Relaxed surfaces of RaSnO3 (P63/mmc)

Miller indices refer to the conventional cell with roughly a = 6.0 Å, c = 14.6 Å. A slab's termination, or an adsorbate's site, needn't be the most stable one. Unless it was free, the lattice is the bulk crystal's, which may come from another functional.

A (0001) slab with Ra4O6 beyond the crystal's formula (O48Ra18Sn14), relaxed in r2SCAN+rVV10:
80
Lattice="5.963 0 0 0 10.3281 0 0 0 35.5364" pbc="T T F"
O 1.496 5.925 8.165
O 4.467 5.925 8.165
O 0 8.765 8.165
Ra 2.981 8.401 8.377
Ra 0 3.608 8.533
Sn 0 6.95 9.018
O 2.981 0.031 10.442
O 1.531 2.574 10.441
O 4.432 2.574 10.441
Ra 0 0.012 10.461
Ra 2.981 5.164 10.492
O 1.365 7.658 10.53
O 4.598 7.658 10.53
O 0 5.31 10.568
Sn 2.981 1.721 11.607
Sn 0 6.884 11.92
Ra 0 3.419 12.738
Ra 2.981 8.642 12.722
O 1.484 0.86 12.864
O 4.479 0.86 12.864
O 2.981 3.452 12.887
O 0 8.651 12.923
O 1.51 6.034 12.983
O 4.452 6.034 12.983
Sn 0 0.023 14.068
Sn 2.981 5.147 14.11
O 0 1.702 15.266
O 1.516 4.299 15.297
O 4.447 4.299 15.297
O 2.981 6.845 15.325
O 1.472 9.493 15.271
O 4.491 9.493 15.271
Ra 2.981 1.718 15.444
Ra 0 6.891 15.555
Sn 0 3.434 16.349
Sn 2.981 8.617 16.342
Ra 0 0.014 17.768
O 1.348 2.652 17.768
O 4.615 2.652 17.768
O 0 5.002 17.768
Ra 2.981 5.151 17.768
O 1.625 7.843 17.768
O 4.338 7.843 17.768
O 2.981 10.172 17.768
Sn 0 3.434 19.187
Sn 2.981 8.617 19.194
Ra 0 6.891 19.982
Ra 2.981 1.718 20.093
O 1.516 4.299 20.24
O 4.447 4.299 20.24
O 2.981 6.845 20.211
O 0 1.702 20.271
O 1.472 9.493 20.266
O 4.491 9.493 20.266
Sn 2.981 5.147 21.426
Sn 0 0.023 21.469
O 2.981 3.452 22.649
O 1.51 6.034 22.553
O 4.452 6.034 22.553
O 0 8.651 22.613
O 1.484 0.86 22.673
O 4.479 0.86 22.673
Ra 0 3.419 22.798
Ra 2.981 8.642 22.814
Sn 0 6.884 23.617
Sn 2.981 1.721 23.93
Ra 2.981 5.164 25.044
O 0 5.31 24.969
O 1.365 7.658 25.006
O 4.598 7.658 25.006
Ra 0 0.012 25.076
O 2.981 0.031 25.095
O 1.531 2.574 25.096
O 4.432 2.574 25.096
Sn 0 6.95 26.518
Ra 0 3.608 27.003
Ra 2.981 8.401 27.159
O 1.496 5.925 27.372
O 4.467 5.925 27.372
O 0 8.765 27.371

A (0001) slab with Ra4O6 beyond the crystal's formula (O48Ra18Sn14, net moment 4 μB), relaxed in r2SCAN+rVV10:
80
Lattice="5.963 0 0 0 10.3281 0 0 0 35.5364" pbc="T T F"
O 1.486 5.919 8.142
O 4.477 5.919 8.142
O 0 8.749 8.132
Ra 2.981 8.31 8.256
Ra 0 3.62 8.537
Sn 0 6.959 9.021
O 2.981 0.088 10.357
O 1.551 2.515 10.43
O 4.412 2.515 10.43
Ra 0 10.315 10.435
Ra 2.981 5.186 10.499
O 1.377 7.676 10.524
O 4.586 7.676 10.524
O 0 5.307 10.57
Sn 2.981 1.753 11.684
Sn 0 6.888 11.906
O 1.493 0.842 12.85
O 4.47 0.842 12.85
Ra 0 3.436 12.75
Ra 2.981 8.616 12.753
O 2.981 3.464 12.894
O 0 8.648 12.929
O 1.512 6.038 12.981
O 4.451 6.038 12.981
Sn 0 0.024 14.065
Sn 2.981 5.158 14.116
O 0 1.715 15.246
O 1.514 4.306 15.294
O 4.449 4.306 15.294
O 2.981 6.866 15.311
O 1.473 9.501 15.269
O 4.49 9.501 15.269
Ra 2.981 1.722 15.479
Ra 0 6.898 15.557
Sn 2.981 8.626 16.349
Sn 0 3.44 16.353
Ra 0 0.014 17.768
O 1.349 2.654 17.768
O 4.614 2.654 17.768
O 0 5.007 17.768
Ra 2.981 5.163 17.768
O 1.624 7.848 17.768
O 4.339 7.848 17.768
O 2.981 10.184 17.768
Sn 0 3.44 19.184
Sn 2.981 8.626 19.188
Ra 0 6.898 19.979
Ra 2.981 1.722 20.057
O 1.514 4.306 20.242
O 4.449 4.306 20.242
O 2.981 6.866 20.225
O 0 1.715 20.291
O 1.473 9.501 20.267
O 4.49 9.501 20.267
Sn 2.981 5.158 21.421
Sn 0 0.024 21.472
O 2.981 3.464 22.643
O 1.512 6.038 22.555
O 4.451 6.038 22.555
O 0 8.648 22.608
O 1.493 0.842 22.687
O 4.47 0.842 22.687
Ra 0 3.436 22.786
Ra 2.981 8.616 22.783
Sn 0 6.888 23.63
Sn 2.981 1.753 23.853
Ra 2.981 5.186 25.037
O 0 5.307 24.967
O 1.377 7.676 25.013
O 4.586 7.676 25.013
O 1.551 2.515 25.107
O 4.412 2.515 25.107
Ra 0 10.315 25.101
O 2.981 0.088 25.18
Sn 0 6.959 26.516
Ra 0 3.62 26.999
Ra 2.981 8.31 27.28
O 1.486 5.919 27.394
O 4.477 5.919 27.394
O 0 8.749 27.404

A (0001) slab with Sn beyond the crystal's formula (O18Ra6Sn7), relaxed in r2SCAN+rVV10:
31
Lattice="5.963 0 0 -2.9815 5.1641 0 0 0 30.5706" pbc="T T F"
Sn 0 0 7.945
O 0 1.665 9.18
O -1.539 4.331 9.18
O 1.539 4.331 9.18
Ra 2.981 1.721 9.578
Sn 0 3.443 10.139
Ra 0 0 11.637
O -1.353 2.661 11.616
O 1.353 2.661 11.616
O 0 5.005 11.616
Sn 0 3.443 13.022
Ra 2.981 1.721 13.889
O 0 1.704 14.108
O -1.505 4.312 14.108
O 1.505 4.312 14.108
Sn 0 0 15.285
O 1.476 0.852 16.462
O 4.487 0.852 16.462
O 2.981 3.46 16.462
Ra 0 3.443 16.682
Sn 2.981 1.721 17.548
Ra 0 0 18.933
O 2.981 0.159 18.954
O 1.628 2.503 18.954
O 4.335 2.503 18.954
Sn 2.981 1.721 20.432
Ra 0 3.443 20.992
O 1.442 0.833 21.391
O 4.521 0.833 21.391
O 2.981 3.499 21.391
Sn 0 0 22.626

A (0001) slab with Ra2O4 beyond the crystal's formula (O40Ra14Sn12), relaxed in r2SCAN+rVV10:
66
Lattice="5.963 0 0 0 10.3281 0 0 0 30.5706" pbc="T T F"
Ra 3.104 5.374 7.871
Ra 5.868 10.083 7.884
O 2.736 0.27 8.022
O 4.25 2.616 8.075
O 1.456 7.708 8.097
O 4.556 7.699 8.112
O 0.157 5.152 8.154
Sn 0.028 6.852 9.259
Sn 3.045 1.693 9.365
Ra 2.98 8.592 10.242
O 1.38 0.957 10.344
O 2.827 3.498 10.321
Ra 5.919 3.481 10.286
O 4.421 5.992 10.409
O 0.002 8.656 10.419
O 4.459 0.825 10.495
O 1.471 6.074 10.539
Sn 2.962 5.165 11.596
Sn 0.012 10.324 11.608
O 4.455 4.251 12.734
O 0.014 1.672 12.824
O 1.528 4.293 12.813
O 3.019 6.838 12.833
O 1.523 9.497 12.767
O 4.536 9.467 12.843
Ra 0.009 6.886 13.001
Ra 2.983 1.707 13.089
Sn 0.001 3.432 13.863
Sn 2.999 8.597 13.868
O 1.355 2.656 15.275
O 4.608 2.664 15.291
O 5.956 4.999 15.269
Ra 2.988 5.155 15.278
O 1.627 7.828 15.28
O 4.337 7.82 15.295
O 2.974 10.163 15.302
Ra 0.006 10.319 15.293
Sn 0.018 3.433 16.703
Sn 2.983 8.596 16.708
Ra 0.001 6.871 17.481
Ra 2.99 1.722 17.569
O 0.038 1.674 17.738
O 1.554 4.303 17.728
O 2.996 6.836 17.746
O 4.505 4.333 17.803
O 1.473 9.415 17.837
O 4.509 9.457 17.758
Sn 5.943 0.001 18.974
Sn 2.994 5.16 18.962
O 4.453 0.91 20.031
O 1.478 5.989 20.076
O 1.439 0.828 20.162
O 2.983 3.492 20.152
O 4.361 6.121 20.227
O 5.809 8.662 20.249
Ra 5.961 3.428 20.328
Ra 2.938 8.645 20.285
Sn 0.064 6.857 21.206
Sn 3.009 1.688 21.312
O 3.139 10.316 22.416
O 1.574 2.535 22.459
O 4.437 2.544 22.473
O 5.717 5.434 22.549
O 1.268 7.78 22.495
Ra 0.123 0.21 22.7
Ra 2.886 4.919 22.686

A (0001) slab with Ra2O4 beyond the crystal's formula (O40Ra14Sn12, net moment 4 μB), relaxed in r2SCAN+rVV10:
66
Lattice="5.963 0 0 0 10.3281 0 0 0 30.5706" pbc="T T F"
Ra 3.121 5.441 7.835
Ra 5.759 10.068 7.874
O 2.859 0.357 7.955
O 4.295 2.429 8.037
O 1.47 7.577 8.048
O 0.263 5.232 8.106
O 4.511 7.74 8.19
Sn 5.956 6.887 9.273
Sn 3.029 1.694 9.419
O 2.828 3.537 10.242
O 1.341 0.961 10.293
Ra 5.924 3.512 10.267
Ra 2.963 8.571 10.254
O 4.417 5.969 10.408
O 0.026 8.682 10.416
O 4.419 0.826 10.554
O 1.431 6.101 10.584
Sn 0.012 0 11.615
Sn 2.947 5.17 11.584
O 4.445 4.232 12.714
O 0.023 1.671 12.819
O 1.527 4.265 12.784
O 3.028 6.835 12.838
O 1.529 9.511 12.78
O 4.544 9.453 12.853
Ra 0.008 6.884 12.995
Ra 2.987 1.7 13.123
Sn 5.961 3.43 13.852
Sn 3.002 8.594 13.875
O 1.353 2.655 15.264
O 4.607 2.663 15.287
O 5.957 4.997 15.252
Ra 2.99 5.151 15.271
O 1.626 7.827 15.283
O 4.334 7.819 15.306
O 2.976 10.162 15.318
Ra 0.008 10.316 15.3
Sn 0.02 3.43 16.696
Sn 2.979 8.594 16.719
Ra 0.005 6.864 17.447
Ra 2.989 1.72 17.576
O 0.047 1.671 17.733
O 1.563 4.289 17.717
O 4.511 4.346 17.791
O 3.005 6.835 17.752
O 4.508 9.429 17.786
O 1.464 9.396 17.857
Sn 5.929 0.006 18.987
Sn 2.994 5.164 18.956
O 4.412 0.937 19.987
O 1.437 5.99 20.017
O 1.436 0.805 20.162
O 3.007 3.518 20.154
Ra 5.944 3.407 20.316
O 4.322 6.125 20.277
Ra 2.943 8.676 20.304
O 5.809 8.701 20.329
Sn 0.048 6.858 21.151
Sn 2.975 1.722 21.298
O 1.529 2.576 22.381
O 3.244 0.068 22.464
O 4.452 2.413 22.522
O 1.313 7.593 22.533
O 5.841 5.521 22.616
Ra 0.139 0.277 22.736
Ra 2.778 4.904 22.697

A (0001) slab with Ra6O10 beyond the crystal's formula (O46Ra18Sn12), relaxed in r2SCAN+rVV10:
76
Lattice="5.963 0 0 0 10.3281 0 0 0 35.5364" pbc="T T F"
O 2.305 5.496 7.839
O 3.658 5.496 7.839
Ra 0 3.733 8.722
Ra 2.981 8.367 8.779
O 2.981 0.061 10.418
O 1.519 2.581 10.452
O 4.444 2.581 10.452
O 1.442 7.771 10.548
O 4.521 7.771 10.548
Ra 0 0.048 10.617
O 0 5.235 10.606
Ra 2.981 5.158 10.66
Sn 2.981 1.736 11.604
Sn 0 6.925 11.708
O 1.472 0.87 12.847
O 4.491 0.87 12.847
Ra 0 3.465 12.789
Ra 2.981 8.638 12.794
O 2.981 3.466 12.891
O 1.501 6.06 12.939
O 4.462 6.06 12.939
O 0 8.663 12.904
Sn 0 0.033 14.08
Sn 2.981 5.189 14.1
O 0 1.728 15.266
O 1.516 4.335 15.291
O 4.447 4.335 15.291
O 2.981 6.885 15.307
O 1.472 9.521 15.28
O 4.491 9.521 15.28
Ra 2.981 1.752 15.454
Ra 0 6.914 15.479
Sn 0 3.466 16.353
Sn 2.981 8.642 16.352
Ra 0 0.03 17.768
O 1.35 2.681 17.768
O 4.613 2.681 17.768
O 0 5.029 17.768
Ra 2.981 5.193 17.768
O 1.626 7.866 17.768
O 4.337 7.866 17.768
O 2.981 10.203 17.768
Sn 0 3.466 19.183
Sn 2.981 8.642 19.185
Ra 2.981 1.752 20.082
Ra 0 6.914 20.057
O 1.516 4.335 20.245
O 4.447 4.335 20.245
O 2.981 6.885 20.229
O 0 1.728 20.27
O 1.472 9.521 20.257
O 4.491 9.521 20.257
Sn 2.981 5.189 21.436
Sn 0 0.033 21.457
O 2.981 3.466 22.645
O 1.501 6.06 22.597
O 4.462 6.06 22.597
O 0 8.663 22.632
O 1.472 0.87 22.689
O 4.491 0.87 22.689
Ra 0 3.465 22.748
Ra 2.981 8.638 22.742
Sn 0 6.925 23.829
Sn 2.981 1.736 23.932
Ra 0 0.048 24.919
O 0 5.235 24.93
Ra 2.981 5.158 24.877
O 1.442 7.771 24.988
O 4.521 7.771 24.988
O 2.981 0.061 25.118
O 1.519 2.581 25.085
O 4.444 2.581 25.085
Ra 0 3.733 26.814
Ra 2.981 8.367 26.757
O 2.305 5.496 27.697
O 3.658 5.496 27.697

A (0001) slab with Ra6O10 beyond the crystal's formula (O46Ra18Sn12, net moment 4 μB), relaxed in r2SCAN+rVV10:
76
Lattice="5.963 0 0 0 10.3281 0 0 0 35.5364" pbc="T T F"
O 2.319 5.606 7.754
O 3.644 5.606 7.754
Ra 0 3.668 8.754
Ra 2.981 8.42 8.782
O 2.981 0.074 10.424
O 1.527 2.571 10.455
O 4.435 2.571 10.455
O 1.448 7.765 10.535
O 4.515 7.765 10.535
Ra 0 0.029 10.635
O 0 5.227 10.575
Ra 2.981 5.162 10.681
Sn 2.981 1.735 11.633
Sn 0 6.919 11.689
Ra 0 3.466 12.803
Ra 2.981 8.624 12.802
O 1.471 0.864 12.852
O 4.492 0.864 12.852
O 2.981 3.466 12.889
O 1.504 6.045 12.921
O 4.459 6.045 12.921
O 0 8.656 12.896
Sn 0 0.024 14.084
Sn 2.981 5.185 14.101
O 0 1.723 15.266
O 1.514 4.33 15.287
O 4.449 4.33 15.287
O 2.981 6.883 15.298
O 1.472 9.512 15.279
O 4.491 9.512 15.279
Ra 2.981 1.745 15.472
Ra 0 6.908 15.481
Sn 0 3.461 16.356
Sn 2.981 8.635 16.355
Ra 0 0.021 17.768
O 1.352 2.676 17.768
O 4.611 2.676 17.768
O 0 5.025 17.768
Ra 2.981 5.189 17.768
O 1.626 7.856 17.768
O 4.337 7.856 17.768
O 2.981 10.198 17.768
Sn 0 3.461 19.18
Sn 2.981 8.635 19.181
Ra 2.981 1.745 20.064
Ra 0 6.908 20.055
O 1.514 4.33 20.25
O 4.449 4.33 20.25
O 2.981 6.883 20.239
O 0 1.723 20.27
O 1.472 9.512 20.257
O 4.491 9.512 20.257
Sn 2.981 5.185 21.435
Sn 0 0.024 21.452
O 2.981 3.466 22.647
O 1.504 6.045 22.616
O 4.459 6.045 22.616
O 0 8.656 22.64
O 1.471 0.864 22.685
O 4.492 0.864 22.685
Ra 0 3.466 22.733
Ra 2.981 8.624 22.734
Sn 0 6.919 23.848
Sn 2.981 1.735 23.904
Ra 0 0.029 24.901
Ra 2.981 5.162 24.856
O 0 5.227 24.962
O 1.448 7.765 25.002
O 4.515 7.765 25.002
O 2.981 0.074 25.113
O 1.527 2.571 25.082
O 4.435 2.571 25.082
Ra 0 3.668 26.782
Ra 2.981 8.42 26.754
O 2.319 5.606 27.783
O 3.644 5.606 27.783

A (0001) slab with Ra6O10 beyond the crystal's formula (O46Ra18Sn12, net moment 3.9 μB), relaxed in r2SCAN+rVV10:
76
Lattice="5.963 0 0 0 10.3281 0 0 0 35.5364" pbc="T T F"
O 2.329 5.443 7.675
O 3.634 5.443 7.675
Ra 0 3.636 8.776
Ra 2.981 8.476 8.828
O 2.981 0.077 10.437
O 1.527 2.583 10.461
O 4.436 2.583 10.461
O 1.446 7.767 10.531
O 4.517 7.767 10.531
Ra 0 0.039 10.65
O 0 5.236 10.565
Ra 2.981 5.181 10.674
Sn 2.981 1.744 11.629
Sn 0 6.924 11.686
Ra 0 3.475 12.802
Ra 2.981 8.636 12.805
O 1.47 0.875 12.856
O 4.493 0.875 12.856
O 2.981 3.48 12.883
O 1.504 6.054 12.917
O 4.458 6.054 12.917
O 0 8.665 12.895
Sn 0 0.033 14.087
Sn 2.981 5.193 14.099
O 0 1.731 15.27
O 1.513 4.339 15.286
O 4.449 4.339 15.286
O 2.981 6.891 15.296
O 1.472 9.519 15.28
O 4.491 9.519 15.28
Ra 2.981 1.754 15.47
Ra 0 6.917 15.481
Sn 0 3.47 16.356
Sn 2.981 8.642 16.355
Ra 0 0.031 17.768
O 1.352 2.686 17.768
O 4.611 2.686 17.768
O 0 5.034 17.768
Ra 2.981 5.197 17.768
O 1.626 7.863 17.768
O 4.337 7.863 17.768
O 2.981 10.205 17.768
Sn 0 3.47 19.181
Sn 2.981 8.642 19.181
Ra 2.981 1.754 20.066
Ra 0 6.917 20.055
O 2.981 6.891 20.24
O 0 1.731 20.267
O 1.513 4.339 20.25
O 4.449 4.339 20.25
O 1.472 9.519 20.257
O 4.491 9.519 20.257
Sn 0 0.033 21.449
Sn 2.981 5.193 21.437
O 1.504 6.054 22.619
O 4.458 6.054 22.619
O 0 8.665 22.642
O 1.47 0.875 22.68
O 4.493 0.875 22.68
Ra 0 3.475 22.734
O 2.981 3.48 22.653
Ra 2.981 8.636 22.731
Sn 0 6.924 23.85
Sn 2.981 1.744 23.908
Ra 0 0.039 24.887
Ra 2.981 5.181 24.862
O 0 5.236 24.971
O 1.446 7.767 25.005
O 4.517 7.767 25.005
O 2.981 0.077 25.099
O 1.527 2.583 25.075
O 4.436 2.583 25.075
Ra 2.981 8.476 26.709
Ra 0 3.636 26.76
O 2.329 5.443 27.862
O 3.634 5.443 27.862

A (0001) slab with Ra2O4 beyond the crystal's formula (O52Ra18Sn16), relaxed in r2SCAN+rVV10:
86
Lattice="5.963 0 0 0 10.3281 0 0 0 35.5364" pbc="T T F"
O 1.377 5.933 7.949
O 5.701 8.473 7.872
O 4.531 0.905 8.033
O 1.583 0.965 8.009
Ra 0.145 3.333 8.033
Ra 2.963 8.896 8.016
O 3.273 3.626 8.123
Sn 3.067 1.843 9.02
Sn 0.11 6.956 9.039
Ra 0.009 0.045 10.282
Ra 2.945 5.174 10.38
O 5.876 5.35 10.387
O 4.555 7.624 10.374
O 2.978 0.191 10.468
O 1.639 2.563 10.464
O 1.337 7.721 10.492
O 4.367 2.517 10.563
Sn 2.944 1.733 11.887
Sn 5.896 6.901 11.867
Ra 5.921 3.448 12.68
Ra 2.929 8.633 12.657
O 1.404 0.863 12.908
O 1.439 6.011 12.911
O 4.39 6.024 12.909
O 5.88 8.637 12.918
O 4.412 0.857 12.988
O 2.92 3.477 12.952
Sn 5.913 0.01 14.096
Sn 2.926 5.178 14.099
O 5.931 1.711 15.29
O 1.467 4.343 15.302
O 4.408 4.338 15.284
O 2.93 6.879 15.273
O 1.435 9.489 15.265
O 4.466 9.486 15.312
Ra 2.937 1.735 15.541
Ra 5.912 6.899 15.541
Sn 5.915 3.458 16.344
Sn 2.935 8.619 16.342
Ra 5.918 0.015 17.768
O 1.304 2.679 17.768
O 4.562 2.676 17.768
O 5.91 5.019 17.768
Ra 2.933 5.176 17.768
O 1.578 7.841 17.768
O 4.278 7.829 17.768
O 2.929 10.178 17.768
Sn 5.915 3.458 19.192
Sn 2.935 8.619 19.194
Ra 2.937 1.735 19.996
Ra 5.912 6.899 19.995
O 5.931 1.711 20.247
O 1.467 4.343 20.235
O 4.466 9.486 20.224
O 4.408 4.338 20.252
O 2.93 6.879 20.263
O 1.435 9.489 20.272
Sn 5.913 0.01 21.44
Sn 2.926 5.178 21.437
O 4.412 0.857 22.548
O 1.404 0.863 22.629
O 2.92 3.477 22.584
O 1.439 6.011 22.625
O 4.39 6.024 22.628
O 5.88 8.637 22.619
Ra 5.921 3.448 22.856
Ra 2.929 8.633 22.88
Sn 2.944 1.733 23.65
Sn 5.896 6.901 23.669
O 4.367 2.517 24.974
O 1.337 7.721 25.045
O 2.978 0.191 25.068
O 1.639 2.563 25.073
O 5.876 5.35 25.15
Ra 2.945 5.174 25.157
O 4.555 7.624 25.162
Ra 0.009 0.045 25.254
Sn 3.067 1.843 26.516
Sn 0.11 6.956 26.498
O 3.273 3.626 27.413
O 4.531 0.905 27.504
O 1.583 0.965 27.527
Ra 0.145 3.333 27.503
Ra 2.963 8.896 27.52
O 1.377 5.933 27.588
O 5.701 8.473 27.664

A (0001) slab with Ra2O4 beyond the crystal's formula (O52Ra18Sn16, net moment 4 μB), relaxed in r2SCAN+rVV10:
86
Lattice="5.963 0 0 0 10.3281 0 0 0 35.5364" pbc="T T F"
O 1.688 0.988 7.846
O 4.481 1.035 7.898
O 3.233 3.536 7.976
O 1.496 5.964 8.036
O 5.705 8.552 7.966
Ra 0.204 3.457 8.067
Ra 3.021 8.81 8.061
Sn 0.159 6.987 9.041
Sn 3.076 1.83 9.08
Ra 5.945 0.013 10.325
O 2.98 0.191 10.43
O 1.626 2.554 10.414
Ra 2.952 5.196 10.416
O 5.88 5.351 10.371
O 4.558 7.639 10.408
O 1.349 7.734 10.534
O 4.357 2.528 10.564
Sn 2.933 1.723 11.892
Sn 5.883 6.89 11.863
Ra 5.909 3.444 12.678
Ra 2.924 8.619 12.671
O 1.381 0.844 12.873
O 1.438 5.991 12.897
O 4.384 6.001 12.914
O 5.873 8.628 12.928
O 4.404 0.835 12.971
O 2.896 3.459 12.954
Sn 5.902 0.001 14.098
Sn 2.913 5.167 14.104
O 5.924 1.711 15.274
O 1.452 4.339 15.303
O 4.392 4.325 15.286
O 2.917 6.876 15.267
O 1.429 9.492 15.265
O 4.457 9.484 15.318
Ra 5.901 6.892 15.545
Ra 2.926 1.728 15.551
Sn 5.903 3.45 16.346
Sn 2.924 8.613 16.345
Ra 5.908 0.006 17.768
O 1.293 2.669 17.768
O 4.552 2.661 17.768
O 5.895 5.01 17.768
Ra 2.92 5.171 17.768
O 1.566 7.835 17.768
O 4.266 7.82 17.768
O 2.919 10.173 17.768
Sn 5.903 3.45 19.19
Sn 2.924 8.613 19.192
Ra 2.926 1.728 19.985
Ra 5.901 6.892 19.992
O 1.452 4.339 20.233
O 4.457 9.484 20.219
O 5.924 1.711 20.262
O 4.392 4.325 20.25
O 2.917 6.876 20.269
O 1.429 9.492 20.272
Sn 5.902 0.001 21.438
Sn 2.913 5.167 21.432
O 4.404 0.835 22.565
O 2.896 3.459 22.582
O 1.438 5.991 22.639
O 4.384 6.001 22.623
O 5.873 8.628 22.609
O 1.381 0.844 22.663
Ra 5.909 3.444 22.858
Ra 2.924 8.619 22.866
Sn 2.933 1.723 23.645
Sn 5.883 6.89 23.673
O 4.357 2.528 24.972
O 1.349 7.734 25.003
O 2.98 0.191 25.106
O 1.626 2.554 25.122
Ra 2.952 5.196 25.12
O 4.558 7.639 25.128
Ra 5.945 0.013 25.211
O 5.88 5.351 25.166
Sn 3.076 1.83 26.456
Sn 0.159 6.987 26.495
Ra 0.204 3.457 27.47
O 1.496 5.964 27.5
Ra 3.021 8.81 27.475
O 4.481 1.035 27.639
O 3.233 3.536 27.56
O 5.705 8.552 27.571
O 1.688 0.988 27.69
